Relaxed surfaces of Ba2Pd6Sb (C2/m)

Miller indices refer to the conventional cell with roughly a = 10.4 Å, b = 5.9 Å, c = 6.5 Å, beta = 104.9°. A slab's termination, or an adsorbate's site, needn't be the most stable one. Unless it was free, the lattice is the bulk crystal's, which may come from another functional.

A (001) slab (12 Ba, 36 Pd and 6 Sb atoms), relaxed in r2SCAN:
54
Lattice="5.9499 0 0 0 10.4843 0 0 0 34.2941" pbc="T T F"
Sb 0 10.374 8.463
Ba 0 3.688 8.738
Ba 2.975 8.544 8.918
Pd 1.648 1.27 9.836
Pd 4.302 1.27 9.836
Pd 2.975 3.672 9.937
Pd 1.489 6.067 10
Pd 4.461 6.067 10
Pd 0 8.417 10.144
Pd 0 0.196 11.842
Pd 1.419 2.63 12.117
Pd 4.531 2.63 12.117
Pd 2.975 5.201 12.132
Pd 1.617 7.67 12.191
Pd 4.333 7.67 12.191
Ba 2.975 0.013 12.786
Ba 0 5.226 12.941
Sb 0 8.859 13.919
Sb 2.975 3.476 14.138
Ba 0 1.81 15.215
Ba 2.975 7.1 15.245
Pd 1.505 9.751 16.005
Pd 4.444 9.751 16.005
Pd 2.975 1.692 16.092
Pd 1.431 4.524 16.052
Pd 4.519 4.524 16.052
Pd 0 7.071 16.052
Pd 2.975 3.518 18.242
Pd 1.544 6.064 18.242
Pd 4.406 6.064 18.242
Pd 0 8.897 18.202
Pd 1.469 0.838 18.289
Pd 4.48 0.838 18.289
Ba 0 3.489 19.049
Ba 2.975 8.779 19.079
Sb 0 7.113 20.156
Sb 2.975 1.729 20.375
Ba 2.975 5.362 21.353
Ba 0 0.092 21.508
Pd 1.358 2.918 22.103
Pd 4.592 2.918 22.103
Pd 0 5.388 22.162
Pd 1.556 7.958 22.177
Pd 4.394 7.958 22.177
Pd 2.975 10.393 22.452
Pd 2.975 2.172 24.15
Pd 1.486 4.522 24.294
Pd 4.464 4.522 24.294
Pd 0 6.917 24.357
Pd 1.327 9.319 24.458
Pd 4.623 9.319 24.458
Ba 0 2.045 25.376
Ba 2.975 6.9 25.556
Sb 2.975 0.215 25.831

A (001) slab (6 Ba, 18 Pd and 3 Sb atoms), relaxed in r2SCAN with the first 11 atoms held:
27
Lattice="5.9499 0 0 -2.9749 5.2421 0 0 0 33.1522" pbc="T T F"
Ba 0 5.231 12.923
Sb 2.975 3.53 14.065
Ba 0 1.828 15.207
Pd -1.436 4.527 16.029
Pd 1.436 4.527 16.029
Pd 2.975 1.744 16.089
Pd 2.975 3.602 18.205
Pd 1.436 0.82 18.265
Pd 4.514 0.82 18.265
Ba 0 3.518 19.087
Sb 2.975 1.817 20.229
Sb 2.975 5.18 8.192
Ba 0 3.471 8.702
Pd 1.597 1.039 9.908
Pd 4.352 1.039 9.908
Pd 2.975 3.422 10.081
Pd 0 0.085 12.039
Pd -1.386 2.523 12.161
Pd 1.386 2.523 12.161
Ba 0 0.138 21.448
Pd -1.438 2.823 22.18
Pd 1.438 2.823 22.18
Pd 0 5.233 22.202
Pd 2.975 1.786 24.259
Pd -1.514 4.426 24.354
Pd 1.514 4.426 24.354
Ba 0 1.876 25.286

A (100) slab (12 Ba, 36 Pd and 6 Sb atoms), relaxed in r2SCAN with the first 20 atoms held:
54
Lattice="8.7371 0 0 0.6336 8.7141 0 0 0 30.9525" pbc="T T F"
Sb 7.739 3.134 12.951
Sb 3.687 7.491 12.951
Pd 4.832 0.431 14.129
Pd 0.78 4.788 14.129
Ba 2.167 2.015 14.285
Ba 6.852 6.372 14.285
Pd 7.596 0.9 14.437
Pd 5.501 3.154 14.437
Pd 3.545 5.257 14.437
Pd 1.449 7.511 14.437
Pd 4.293 1.891 16.515
Pd 2.198 4.145 16.515
Pd 8.979 6.248 16.515
Pd 6.883 8.502 16.515
Ba 7.627 3.03 16.668
Ba 3.575 7.387 16.668
Pd 0.277 0.257 16.824
Pd 4.962 4.614 16.824
Sb 2.055 1.911 18.002
Sb 6.74 6.268 18.002
Sb 9.073 8.446 8.139
Ba 7.979 3.45 8.812
Ba 4.018 7.707 8.808
Pd 1.501 1.398 9.289
Pd 6.369 0.664 9.421
Pd 4.202 2.093 9.402
Pd 2.385 4.045 9.411
Pd 1.127 6.316 9.415
Pd 7.231 6.724 9.433
Ba 4.715 4.386 11.38
Pd 8.126 5.26 11.431
Pd 5.834 7.727 11.432
Pd 3.136 0.952 11.495
Pd 1.175 3.057 11.499
Ba 9.188 8.545 11.644
Pd 5.869 1.659 11.891
Pd 2.075 5.736 11.888
Pd 3.667 3.666 19.064
Pd 8.61 7.744 19.062
Ba 5.291 0.857 19.309
Pd 8.645 1.675 19.521
Pd 6.353 4.142 19.521
Pd 4.567 6.345 19.454
Pd 2.606 8.45 19.458
Ba 1.027 5.016 19.573
Pd 7.476 0.024 21.532
Pd 7.248 2.678 21.519
Pd 4.615 3.086 21.538
Pd 3.357 5.357 21.542
Pd 1.54 7.31 21.55
Pd 4.241 8.005 21.663
Ba 1.725 1.695 22.144
Ba 6.5 5.953 22.14
Sb 5.406 0.957 22.814

A (110) slab (6 Ba, 18 Pd and 3 Sb atoms), relaxed in r2SCAN:
27
Lattice="6.0274 0 0 -1.4895 6.2224 0 0 0 30.2138" pbc="T T F"
Ba 1.528 5.522 7.999
Pd 4.444 4.31 8.227
Pd 4.518 2.045 9.543
Pd 1.625 2.076 9.45
Sb 0.058 0.023 9.913
Pd 0.141 4.151 10.542
Pd 2.902 4.177 10.551
Ba 3.049 0.877 11.903
Pd 0.07 1.713 12.076
Pd 1.495 3.82 13.035
Ba 4.553 4.628 13.194
Pd 1.526 1.415 14.525
Pd 4.712 1.355 14.551
Sb 1.601 5.519 15.107
Pd 3.166 3.401 15.688
Pd -0.02 3.462 15.662
Ba 0.14 0.189 17.019
Pd 3.197 0.996 17.179
Pd 4.623 3.104 18.138
Ba 1.643 3.939 18.31
Pd 1.79 0.64 19.662
Pd 4.552 0.666 19.672
Sb 4.634 4.793 20.301
Pd 0.174 2.771 20.671
Pd 3.067 2.741 20.764
Pd 0.248 0.507 21.986
Ba 1.674 5.517 22.215
